Relaxed crystal structures

K2CrSe2 (Ibam), relaxed in r2SCAN+rVV10:
{"group": "Ibam", "cell": {"a": 7.42, "b": 12.565, "c": 6.33}, "sites": [["K", "8j", 0.1508, 0.3512, 0], ["Cr", "4a", 0, 0, 0.25], ["Se", "8j", 0.2101, 0.0947, 0]]}

K2HgSe2 (Ibam), no spin, relaxed in r2SCAN+rVV10:
{"group": "Ibam", "cell": {"a": 6.994, "b": 13.284, "c": 6.86}, "sites": [["K", "8j", 0.1781, 0.3588, 0], ["Hg", "4a", 0, 0, 0.25], ["Se", "8j", 0.2088, 0.1129, 0]]}

K2FeSe2 (Ibam), relaxed in r2SCAN+rVV10:
{"group": "Ibam", "cell": {"a": 7, "b": 13.127, "c": 6.16}, "sites": [["K", "8j", 0.1665, 0.3542, 0], ["Fe", "4a", 0, 0, 0.25], ["Se", "8j", 0.194, 0.1043, 0]]}
